Relaxed structures: Fm-3m NaF(100) on F-43m GaP(110)

6 cells of NaF(100) on 3 of GaP(110), with [011] along [1-1-2]; the film is strained by +3.5% and −2.4% in the plane and +0.0% along its normal. The learned potential PET-MAD placed the film on the substrate, for up to three pairs of terminations. DFT then relaxed up to 6 Å on each side of the interface, with the rest of the substrate held and the rest of the film rigid, and the same atoms of each slab alone.

The interface (48 F, 30 Ga, 48 Na and 30 P atoms), relaxed in r2SCAN+rVV10:
156
Lattice="3.8427 5.4344 0 -7.6854 5.4344 0 0 0 50.4" pbc="T T F"
P -0.006 1.202 7.03
P -3.849 6.637 7.03
P -0.006 6.637 7.03
Ga -1.927 2.338 7.63
Ga -5.77 7.773 7.63
Ga -1.927 7.773 7.63
Ga 0 0.001 9.079
Ga -3.843 5.435 9.079
Ga -0.001 5.435 9.079
P -5.766 4.078 9.165
P -1.923 4.078 9.165
P 1.919 4.078 9.165
P -0.001 1.336 11.056
Ga -1.92 2.704 11.094
P -3.843 6.77 11.056
P -0.001 6.77 11.056
Ga -5.763 8.138 11.094
Ga -1.92 8.138 11.094
Ga 0 0 12.992
P -5.764 4.076 12.992
P -1.921 4.076 12.992
P 1.921 4.076 12.992
Ga -3.843 5.434 12.992
Ga 0 5.434 12.992
P 0 1.359 14.914
Ga -1.921 2.717 14.914
Ga 1.921 2.717 14.914
P -3.843 6.793 14.914
P 0 6.793 14.914
Ga -1.921 8.152 14.914
Ga 0 0 16.835
P -5.764 4.076 16.835
P -1.921 4.076 16.835
P 1.921 4.076 16.835
Ga -3.843 5.434 16.835
Ga 0 5.434 16.835
P 0 1.359 18.756
Ga -1.921 2.717 18.756
Ga 1.921 2.717 18.756
P -3.843 6.793 18.756
P 0 6.793 18.756
Ga -1.921 8.152 18.756
Ga -3.842 5.417 20.645
Ga 0.001 0.009 20.694
P -1.921 4.058 20.683
P 1.921 4.082 20.669
Ga -0.005 5.434 20.69
P -1.925 9.502 20.679
P 0.011 1.373 22.639
Ga -1.932 2.697 22.619
Ga 1.906 2.776 22.625
P -3.859 6.832 22.55
P -0.008 6.776 22.643
Ga -1.915 8.152 22.618
Ga -3.849 5.083 24.038
Ga -0.008 5.198 24.397
Ga -3.814 10.7 24.411
P -1.953 3.931 24.613
P 1.948 3.931 24.642
P -1.901 9.366 24.625
F 0.172 0.725 26.259
F -0.116 5.798 26.336
Na 0.049 3.088 26.913
Na -0.573 7.916 27.059
Na 1.952 5.894 27.225
Na -4.986 6.898 27.222
Na -2.539 4.968 27.345
Na -3.153 9.425 27.326
F -2.776 7.208 27.435
F -2.1 2.69 27.543
F -4.775 4.691 27.518
F 2.225 3.646 27.608
F 1.994 5.909 29.649
Na -2.184 2.741 29.696
F 0.053 3.193 29.67
Na 2.291 3.637 29.74
Na -4.727 4.551 29.69
F -2.444 5.018 29.671
Na -0.234 5.456 29.737
F -5.102 6.813 29.681
Na -2.823 7.276 29.652
F -0.574 7.69 29.655
F -3.15 9.582 29.666
Na 0.373 0.952 29.764
F 0.38 0.933 31.995
F -2.178 2.74 31.979
Na 0.059 3.197 31.981
F 2.303 3.651 31.993
F -4.735 4.551 31.974
Na -2.496 5.011 31.966
F -0.248 5.459 31.986
Na 1.985 5.915 31.979
Na -5.055 6.815 31.973
F -2.82 7.273 31.964
Na -0.58 7.723 31.96
Na -3.133 9.532 31.968
Na 0.386 0.93 34.261
Na -2.176 2.742 34.261
F 0.065 3.195 34.261
Na 2.307 3.648 34.261
Na -4.738 4.553 34.261
F -2.497 5.006 34.261
Na -0.255 5.459 34.261
F 1.987 5.912 34.261
F -5.058 6.818 34.261
Na -2.817 7.271 34.261
F -0.575 7.723 34.261
F -3.137 9.535 34.261
F 0.386 0.93 36.534
F -2.176 2.742 36.534
Na 0.065 3.195 36.534
F 2.307 3.648 36.534
F -4.738 4.553 36.534
Na -2.497 5.006 36.534
F -0.255 5.459 36.534
Na 1.987 5.912 36.534
Na -5.058 6.818 36.534
F -2.817 7.271 36.534
Na -0.575 7.723 36.534
Na -3.137 9.535 36.534
Na 0.386 0.93 38.807
Na -2.176 2.742 38.807
F 0.065 3.195 38.807
Na 2.307 3.648 38.807
Na -4.738 4.553 38.807
F -2.497 5.006 38.807
Na -0.255 5.459 38.807
F 1.987 5.912 38.807
F -5.058 6.818 38.807
Na -2.817 7.271 38.807
F -0.575 7.723 38.807
F -3.137 9.535 38.807
F 0.391 0.934 41.091
F -2.17 2.746 41.091
Na 0.07 3.198 41.096
F 2.313 3.651 41.091
F -4.732 4.557 41.091
Na -2.491 5.01 41.096
F -0.249 5.463 41.091
Na 1.992 5.915 41.096
Na -5.053 6.821 41.096
F -2.811 7.274 41.091
Na -0.57 7.727 41.096
Na -3.132 9.539 41.096
Na 0.384 0.93 43.367
Na -2.177 2.741 43.367
F 0.065 3.195 43.4
Na 2.306 3.647 43.367
Na -4.739 4.553 43.367
F -2.497 5.007 43.4
Na -0.256 5.459 43.367
F 1.987 5.913 43.4
F -5.059 6.818 43.4
Na -2.818 7.27 43.367
F -0.575 7.724 43.4
F -3.137 9.536 43.4

The strained slab of Fm-3m NaF(100) alone (48 F and 48 Na atoms), relaxed in r2SCAN+rVV10:
96
Lattice="3.8427 5.4344 0 -7.6854 5.4344 0 0 0 30.24" pbc="T T F"
F 0.384 0.926 7.116
F -2.179 2.736 7.113
Na 0.062 3.19 7.147
F 2.303 3.643 7.111
F -4.741 4.548 7.113
Na -2.501 4.999 7.147
F -0.257 5.454 7.114
Na 1.985 5.907 7.147
Na -5.061 6.814 7.146
F -2.82 7.265 7.114
Na -0.579 7.716 7.144
Na -3.14 9.531 7.146
Na 0.383 0.927 9.422
Na -2.179 2.737 9.416
F 0.063 3.191 9.425
Na 2.303 3.643 9.417
Na -4.741 4.548 9.419
F -2.499 5.001 9.425
Na -0.258 5.454 9.419
F 1.984 5.908 9.425
F -5.06 6.815 9.425
Na -2.819 7.267 9.416
F -0.577 7.719 9.423
F -3.14 9.53 9.425
F 0.385 0.927 11.707
F -2.177 2.738 11.707
Na 0.063 3.191 11.706
F 2.305 3.644 11.707
F -4.739 4.55 11.707
Na -2.499 5.003 11.708
F -0.256 5.455 11.706
Na 1.985 5.908 11.708
Na -5.059 6.814 11.707
F -2.817 7.267 11.707
Na -0.577 7.719 11.705
Na -3.139 9.53 11.708
Na 0.386 0.926 13.99
Na -2.176 2.738 13.99
F 0.066 3.191 13.99
Na 2.307 3.644 13.99
Na -4.738 4.549 13.99
F -2.496 5.002 13.99
Na -0.254 5.455 13.99
F 1.987 5.908 13.99
F -5.058 6.814 13.99
Na -2.816 7.266 13.99
F -0.575 7.719 13.99
F -3.137 9.531 13.99
F 0.386 0.926 16.263
F -2.176 2.738 16.263
Na 0.066 3.191 16.263
F 2.307 3.644 16.263
F -4.738 4.549 16.263
Na -2.496 5.002 16.263
F -0.254 5.455 16.263
Na 1.987 5.908 16.263
Na -5.058 6.814 16.263
F -2.816 7.266 16.263
Na -0.575 7.719 16.263
Na -3.137 9.531 16.263
Na 0.386 0.926 18.536
Na -2.176 2.738 18.536
F 0.066 3.191 18.536
Na 2.307 3.644 18.536
Na -4.738 4.549 18.536
F -2.496 5.002 18.536
Na -0.254 5.455 18.536
F 1.987 5.908 18.536
F -5.058 6.814 18.536
Na -2.816 7.266 18.536
F -0.575 7.719 18.536
F -3.137 9.531 18.536
F 0.392 0.93 20.82
F -2.17 2.741 20.82
Na 0.071 3.194 20.825
F 2.313 3.647 20.82
F -4.732 4.553 20.82
Na -2.491 5.006 20.825
F -0.249 5.459 20.82
Na 1.992 5.911 20.825
Na -5.053 6.817 20.825
F -2.811 7.27 20.82
Na -0.57 7.723 20.825
Na -3.131 9.534 20.825
Na 0.385 0.926 23.096
Na -2.177 2.737 23.096
F 0.066 3.191 23.129
Na 2.306 3.643 23.096
Na -4.739 4.549 23.096
F -2.496 5.003 23.129
Na -0.256 5.454 23.096
F 1.987 5.908 23.129
F -5.058 6.814 23.129
Na -2.817 7.266 23.096
F -0.575 7.72 23.129
F -3.137 9.531 23.129
